Relaxed surfaces of KZr2As3O12 (R-3c)

Miller indices refer to the conventional cell with roughly a = 9.0 Å, c = 24.3 Å. A slab's termination, or an adsorbate's site, needn't be the most stable one. Unless it was free, the lattice is the bulk crystal's, which may come from another functional.

A (01-12) slab (12 As, 4 K, 48 O and 8 Zr atoms), relaxed in r2SCAN+rVV10:
72
Lattice="9.1128 0 0 0 9.694 0 0 0 28.8169" pbc="T T F"
O 3.879 1.623 7.698
O 0.877 6.676 7.719
K 0.17 9.087 8.198
As 3.164 1.224 9.082
As 1.421 6.091 9.132
O 1.471 1.571 9.19
O 1.234 4.417 9.374
O 3.073 6.36 9.434
O 3.165 9.215 9.416
O 8.006 1.202 9.922
O 5.994 9.076 9.882
Zr 0.157 2.88 10.036
O 7.581 4.073 9.996
O 5.825 6.219 9.994
Zr 4.398 7.732 10.033
O 0.618 6.859 10.445
O 3.781 1.944 10.512
As 7.032 0.229 10.892
As 6.586 5.053 10.926
O 5.452 4.119 11.743
O 8.039 8.86 11.718
O 6.215 1.163 12.017
O 0.553 2.989 11.96
O 4.087 7.867 11.983
O 7.474 5.858 12.116
Zr 4.522 2.338 12.303
Zr 9.072 7.163 12.317
O 1.554 8.451 12.913
O 2.997 3.628 12.99
O 1.084 5.538 13.041
O 3.466 0.683 13.097
As 1.357 3.895 13.172
As 3.189 8.733 13.154
O 5.35 2.736 14.225
K 4.709 5.471 14.207
O 8.273 7.61 14.23
K 0.152 0.503 14.61
O 0.794 3.238 14.592
O 3.716 8.058 14.587
As 5.913 2.079 15.645
O 8.023 5.292 15.72
As 7.745 6.936 15.662
O 5.64 0.437 15.776
O 7.553 2.346 15.827
O 6.111 7.218 15.903
Zr 9.078 3.636 16.514
Zr 4.516 8.506 16.5
O 2.917 0.117 16.701
O 1.659 4.811 16.8
O 8.643 7.801 16.834
O 5.11 2.986 16.857
O 0.895 1.855 17.074
O 3.482 6.808 17.099
As 2.03 0.922 17.891
As 2.476 5.745 17.925
O 8.337 4.03 18.305
O 5.174 8.81 18.372
O 3.024 1.901 18.821
Zr 4.714 3.094 18.781
Zr 8.955 7.937 18.784
O 1.269 9.449 18.823
O 3.45 4.772 18.895
O 1.437 6.592 18.935
O 5.79 1.558 19.442
O 7.721 6.453 19.401
O 7.63 9.308 19.383
O 6.027 4.404 19.627
As 7.72 4.751 19.735
As 5.977 9.578 19.685
K 4.727 6.581 20.619
O 8.436 4.351 21.118
O 5.433 8.992 21.098

A (01-12) slab (18 As, 6 K, 72 O and 12 Zr atoms), relaxed in r2SCAN+rVV10:
108
Lattice="9.1128 0 0 0 9.694 0 0 0 35.4454" pbc="T T F"
O 0.838 6.77 7.692
O 4.031 1.805 7.777
K 0.224 9.203 8.12
As 3.229 1.342 9.094
O 1.526 1.685 9.096
As 1.362 6.212 9.125
O 1.154 4.542 9.382
O 3.019 6.469 9.418
O 3.235 9.321 9.354
O 6.064 9.081 9.92
O 8.098 1.175 9.963
Zr 0.166 2.925 9.977
O 5.78 6.209 10
Zr 4.411 7.787 9.982
O 7.535 4.047 10.059
O 0.552 7.014 10.411
O 3.751 2.018 10.582
As 7.071 0.259 10.936
As 6.557 5.075 10.959
O 5.44 4.176 11.838
O 0.661 2.954 11.871
O 4.069 7.948 11.906
O 8.008 8.929 11.89
O 6.242 1.25 12.005
O 7.474 5.912 12.106
Zr 9.076 7.191 12.338
Zr 4.535 2.371 12.374
O 1.146 5.55 12.863
O 1.554 8.499 12.888
O 3.476 0.715 13.115
O 3.001 3.621 13.115
As 1.364 3.916 13.096
As 3.188 8.77 13.114
K 8.987 0.576 14.332
O 5.305 2.706 14.334
K 4.71 5.43 14.337
O 8.468 7.475 14.344
O 0.593 3.333 14.45
O 3.773 8.053 14.498
As 5.841 2.068 15.782
As 7.817 6.913 15.781
O 6.175 7.252 15.82
O 5.619 0.404 15.853
O 7.493 2.334 15.908
O 7.965 5.248 15.937
Zr 9.088 3.572 16.427
Zr 4.543 8.421 16.41
O 0.97 1.762 16.704
O 1.66 4.718 16.736
O 3.587 6.606 16.73
O 2.86 9.552 16.741
O 5.052 2.854 17.041
O 8.599 7.729 17.024
As 1.932 0.846 17.723
As 2.601 5.693 17.723
O 8.599 3.656 18.422
O 5.052 8.531 18.404
O 2.86 1.834 18.704
O 3.587 4.78 18.716
O 1.66 6.668 18.709
O 0.97 9.623 18.741
Zr 4.543 2.965 19.035
Zr 9.088 7.813 19.019
O 7.965 6.137 19.508
O 7.493 9.051 19.538
O 5.619 1.287 19.592
O 6.175 4.133 19.625
As 7.817 4.472 19.664
As 5.841 9.317 19.663
O 3.773 3.332 20.948
O 0.593 8.052 20.996
K 8.987 1.115 21.113
O 8.468 3.91 21.102
K 4.71 5.955 21.109
O 5.305 8.68 21.112
O 3.476 0.976 22.331
As 3.188 2.616 22.331
As 1.364 7.469 22.349
O 3.001 7.764 22.331
O 1.554 2.886 22.557
O 1.146 5.835 22.583
Zr 9.076 4.194 23.107
Zr 4.535 9.014 23.071
O 7.474 5.473 23.339
O 6.242 0.441 23.441
O 4.069 3.438 23.54
O 8.008 2.457 23.555
O 5.44 7.21 23.607
O 0.661 8.431 23.575
As 7.071 1.432 24.509
As 6.557 6.31 24.486
O 3.751 9.367 24.863
O 0.552 4.371 25.034
O 5.78 5.176 25.445
O 7.535 7.339 25.387
O 8.098 0.516 25.483
O 6.064 2.304 25.525
Zr 4.411 3.598 25.463
Zr 0.166 8.46 25.469
O 3.019 4.916 26.027
O 3.235 2.065 26.091
O 1.154 6.843 26.063
O 1.526 0.006 26.349
As 1.362 5.173 26.32
As 3.229 0.349 26.351
K 0.224 2.183 27.325
O 4.031 9.581 27.668
O 0.838 4.615 27.753

A (10-14) slab (18 As, 6 K, 72 O and 12 Zr atoms), relaxed in r2SCAN+rVV10:
108
Lattice="9.1128 0 0 0 13.3048 0 0 0 29.43" pbc="T T F"
O 4.162 4.491 7.573
O 4.951 11.144 7.573
O 4.399 1.645 7.651
O 4.714 8.297 7.651
O 1.927 2.824 7.984
O 7.186 9.477 7.984
As 3.513 3.024 8.249
Zr 4.604 6.356 8.246
As 5.6 9.676 8.249
Zr 4.508 13.008 8.246
O 8.162 4.024 9.003
O 0.951 10.676 9.003
O 6.24 6.038 9.161
O 2.873 12.69 9.161
O 3.343 6.593 9.694
O 5.769 13.245 9.694
K 0.338 1.957 9.889
O 3.898 3.139 9.91
K 8.775 8.609 9.889
O 5.215 9.791 9.91
As 7.309 4.941 10.028
As 1.804 11.594 10.028
O 8.136 6.08 10.952
O 0.977 12.733 10.952
O 6.324 4.073 11.083
O 2.789 10.725 11.083
As 5.945 0.038 11.394
As 3.168 6.69 11.394
O 7.571 0.206 11.62
O 1.542 6.859 11.62
Zr 4.571 3.391 11.824
Zr 4.542 10.043 11.824
O 5.117 1.364 11.97
O 3.996 8.016 11.97
O 3.817 5.316 12.067
O 5.296 11.968 12.067
O 0.531 4.116 12.487
O 8.582 10.769 12.487
O 2.877 2.699 12.84
Zr 9.075 6.119 12.79
O 6.236 9.352 12.84
Zr 0.038 12.771 12.79
O 0.479 1.462 12.918
O 8.634 8.115 12.918
As 1.284 2.873 13.331
As 7.829 9.525 13.331
O 5.445 3.598 13.741
O 3.668 10.251 13.741
O 7.382 5.612 13.834
O 1.73 12.264 13.834
O 1.242 6.07 14.433
O 7.871 12.723 14.433
K 4.556 1.232 14.715
As 6.414 4.558 14.715
K 4.556 7.885 14.715
As 2.699 11.211 14.715
O 1.242 3.047 14.997
O 7.871 9.699 14.997
O 7.382 3.505 15.596
O 1.73 10.157 15.596
O 5.445 5.519 15.689
O 3.668 12.171 15.689
As 1.284 6.244 16.099
As 7.829 12.896 16.099
O 8.634 1.002 16.512
O 0.479 7.655 16.512
Zr 9.075 2.998 16.64
O 2.877 6.418 16.59
Zr 0.038 9.65 16.64
O 6.236 13.07 16.59
O 0.531 5.001 16.943
O 8.582 11.653 16.943
O 3.817 3.801 17.363
O 5.296 10.453 17.363
O 3.996 1.1 17.46
O 5.117 7.753 17.46
Zr 4.571 5.726 17.606
Zr 4.542 12.378 17.606
O 1.542 2.258 17.81
O 7.571 8.91 17.81
As 3.168 2.427 18.036
As 5.945 9.079 18.036
O 6.324 5.044 18.347
O 2.789 11.697 18.347
O 8.136 3.037 18.478
O 0.977 9.689 18.478
As 7.309 4.176 19.402
As 1.804 10.828 19.402
K 8.775 0.508 19.541
O 3.898 5.978 19.52
K 0.338 7.16 19.541
O 5.215 12.63 19.52
O 3.343 2.524 19.736
O 5.769 9.176 19.736
O 6.24 3.079 20.269
O 2.873 9.731 20.269
O 8.162 5.093 20.427
O 0.951 11.745 20.427
Zr 4.604 2.761 21.184
As 3.513 6.093 21.181
Zr 4.508 9.413 21.184
As 5.6 12.746 21.181
O 1.927 6.292 21.446
O 7.186 12.945 21.446
O 4.714 0.819 21.779
O 4.399 7.472 21.779
O 4.162 4.626 21.857
O 4.951 11.278 21.857

A (11-20) slab (18 As, 6 K, 72 O and 12 Zr atoms), relaxed in r2SCAN+rVV10:
108
Lattice="9.694 0 0 1.1275 13.2569 0 0 0 30.5675" pbc="T T F"
K 6.452 6.782 7.654
O 4.846 8.789 7.686
O 6.54 11.096 7.686
K 4.933 13.103 7.654
O 1.983 1.782 7.886
O 8.275 4.846 7.886
As 5.693 9.943 8.491
As 1.451 1.55 9.406
As 8.806 5.078 9.406
O 6.779 9.02 9.537
O 4.606 10.865 9.537
O 9.475 1.727 9.713
O 0.783 4.902 9.713
O 8.421 6.685 9.875
O 2.964 13.2 9.875
O 2.22 2.601 10.531
O 8.038 4.027 10.531
Zr 8.222 8.49 10.778
Zr 3.163 11.396 10.778
Zr 7.983 2.053 11.032
Zr 2.274 4.576 11.032
O 7.676 0.014 11.189
O 2.581 6.614 11.189
O 2.993 9.359 11.177
O 8.392 10.526 11.177
O 10.164 8.328 11.506
O 1.222 11.557 11.506
O 6.079 2.328 11.797
O 4.179 4.301 11.797
As 2.104 8.1 11.826
As 9.282 11.785 11.826
O 7.288 7.765 12.364
O 4.098 12.12 12.364
O 9.035 2.247 12.699
O 1.223 4.381 12.699
As 5.129 3.314 12.773
O 2.35 8.045 13.497
O 9.035 11.841 13.497
As 0.282 3.314 13.601
O 4.13 2.38 13.759
O 6.128 4.248 13.759
As 6.95 7.991 13.991
As 4.435 11.895 13.991
O 5.301 8.222 14.07
O 6.084 11.664 14.07
O 1.214 2.29 14.505
O 9.043 4.338 14.505
O 7.822 9.298 14.565
O 3.563 10.588 14.565
O 7.461 6.656 14.852
O 3.924 13.23 14.852
Zr 3.601 8.586 15.101
Zr 7.784 11.299 15.101
K 0 0 15.284
K 0.564 6.628 15.284
Zr 3.038 1.957 15.466
Zr 7.22 4.671 15.466
O 6.898 0.027 15.715
O 3.36 6.601 15.715
O 7.258 2.669 16.002
O 3 3.959 16.002
O 1.778 8.919 16.062
O 9.607 10.967 16.062
O 4.738 1.593 16.498
O 5.52 5.035 16.498
As 6.386 1.362 16.577
As 3.871 5.266 16.577
O 4.694 9.009 16.809
O 6.691 10.877 16.809
As 0.846 9.943 16.966
O 1.786 1.416 17.07
O 8.471 5.212 17.07
As 5.693 9.943 17.794
O 9.599 8.876 17.868
O 1.787 11.01 17.868
O 6.724 1.137 18.203
O 3.534 5.492 18.203
As 1.54 1.472 18.741
As 8.718 5.157 18.741
O 6.642 8.956 18.771
O 4.743 10.929 18.771
O 9.6 1.699 19.062
O 0.658 4.929 19.062
O 2.429 2.731 19.39
O 7.829 3.898 19.39
O 8.24 6.643 19.378
O 3.145 13.243 19.378
Zr 8.547 8.681 19.536
Zr 2.838 11.204 19.536
Zr 7.658 1.861 19.789
Zr 2.6 4.767 19.789
O 2.784 9.23 20.037
O 8.601 10.656 20.037
O 7.857 0.056 20.693
O 2.4 6.572 20.693
O 10.038 8.355 20.855
O 1.347 11.53 20.855
O 6.215 2.391 21.03
O 4.043 4.237 21.03
As 2.015 8.179 21.161
As 9.37 11.706 21.161
As 5.129 3.314 22.077
O 2.547 8.411 22.681
O 8.838 11.475 22.681
K 5.889 0.154 22.914
O 4.282 2.161 22.881
O 5.976 4.468 22.881
K 4.369 6.475 22.914

A (11-26) slab (24 As, 8 K, 96 O and 16 Zr atoms), relaxed in r2SCAN+rVV10 with the first 70 atoms held:
144
Lattice="13.3048 0 0 -6.2417 14.4973 0 0 0 29.7782" pbc="T T F"
O 3.88 3.425 11.989
As 3.19 9.966 12.066
O -2.127 11.94 12.094
O -4.805 12.012 12.116
Zr -0.143 11.395 12.213
Zr 6.51 11.395 12.213
As 6.749 0.456 12.506
As 4.969 4.589 12.506
O -2.599 7.714 12.482
O 1.847 10.855 12.525
O 4.526 10.896 12.463
O 9.773 3.099 12.727
O 0.484 13.302 12.779
O 3.213 8.509 12.891
O 10.532 0.271 13.104
O 4.054 5.836 13.145
O 0.165 3.291 13.27
O 3.121 0.988 13.473
O 6.059 4.008 13.639
O 6.295 12.94 13.597
O 7.136 10.267 13.852
O 6.817 1.18 14.015
O 9.865 5.474 13.963
As 9.842 3.823 14.237
O 8.502 7.922 14.217
As 5.38 14.187 14.237
O 5.823 7.88 14.279
O -0.357 11.063 14.26
Zr -2.813 7.381 14.53
Zr 3.839 7.381 14.53
O -0.829 6.836 14.648
O 1.849 6.765 14.626
As 7.159 8.811 14.676
O 12.711 0.853 14.753
K -4.599 12.341 14.889
K 2.054 12.341 14.889
O -2.362 9.33 15.025
As 3.19 1.373 15.102
O 11.178 3.348 15.13
Zr -0.143 2.803 15.248
Zr 6.51 2.803 15.248
O 8.5 3.419 15.152
O 4.526 2.304 15.499
As 0.507 6.361 15.542
As -1.273 10.494 15.542
O 4.464 13.619 15.518
O 1.847 2.262 15.561
O 0.484 4.71 15.815
O 3.532 9.004 15.763
O -3.029 14.414 15.927
O 4.29 6.176 16.14
O -2.188 11.741 16.181
O 7.228 9.196 16.305
O 10.184 6.893 16.509
O 6.295 4.348 16.633
O -0.183 9.913 16.674
O 7.136 1.675 16.887
O 3.624 11.379 16.999
O 0.576 7.085 17.051
O -0.357 2.47 17.296
As 5.38 5.595 17.272
As 3.6 9.728 17.272
O -0.418 13.785 17.315
O 2.26 13.827 17.253
Zr -2.402 13.286 17.566
Zr 4.25 13.286 17.566
As 7.159 0.218 17.712
O -4.392 12.67 17.662
O 6.234 12.741 17.684
O 6.469 6.758 17.789
O 0.179 12.745 7.631
O -1.274 10.41 8.128
O 1.552 10.397 8.1
O 5.881 13.557 8.119
O 5.358 9.81 8.346
O 8.187 9.81 8.29
As 0.138 11.347 8.465
Zr 3.48 10.452 8.722
Zr -3.178 10.128 8.787
K 1.479 14.391 9.084
As 6.793 9.258 9.17
O 3.705 12.264 9.266
O 6.859 7.66 9.415
As 5.06 13.431 9.498
O -3.468 11.793 9.72
O 10.304 0.266 9.938
O -2.818 8.906 10.189
O 0.192 11.645 10.151
O 3.162 9.551 10.425
O -0.668 7.14 10.452
O 6.787 10.134 10.645
O 0.204 4.37 10.706
O 5.836 12.875 10.883
O -3.357 14.128 10.933
O 5.838 5.101 11.216
As -1.584 8.206 11.249
O 1.465 1.978 11.255
O 12.051 2.048 11.311
As -3.454 12.509 11.261
O 5.407 0.915 11.592
O 8.116 0.871 11.59
Zr 3.363 1.534 11.622
Zr 10.187 1.454 11.61
As 0.142 3.018 11.592
K 7.916 6.534 11.627
K 1.528 6.315 11.758
O -0.679 9.5 11.85
O 10.994 0.723 17.819
K 8.856 3.83 18.011
Zr 6.941 8.642 18.131
O 2.235 9.268 18.141
O 4.978 9.27 18.135
K 2.413 3.68 18.159
As -3.081 7.171 18.185
Zr 0.227 8.744 18.179
As 11.92 1.951 18.505
O -1.714 8.16 18.511
As 7.559 12.182 18.519
O 4.521 5.084 18.567
O 8.884 8.211 18.583
O 7.539 10.545 18.861
O -1.824 11.765 18.909
O 10.133 5.823 19.08
O 3.587 0.023 19.153
O 7.2 0.659 19.348
O 11.036 3.007 19.352
O -0.153 1.19 19.528
O 4.01 13.139 19.601
O 0.024 9.946 19.797
O 7.613 12.835 20.087
As -0.899 11.289 20.24
O 3.458 2.511 20.35
O 0.339 12.497 20.454
As 3.56 0.918 20.621
K -3.781 9.812 20.651
Zr 0.211 0.042 20.985
Zr 0.662 14.27 21.063
As 4.012 13.261 21.308
O 5.008 0.41 21.45
O 2.168 0.347 21.495
O -1.788 11.089 21.588
O 2.575 14.212 21.67
O 5.412 14.262 21.668
O 4.06 11.872 22.122
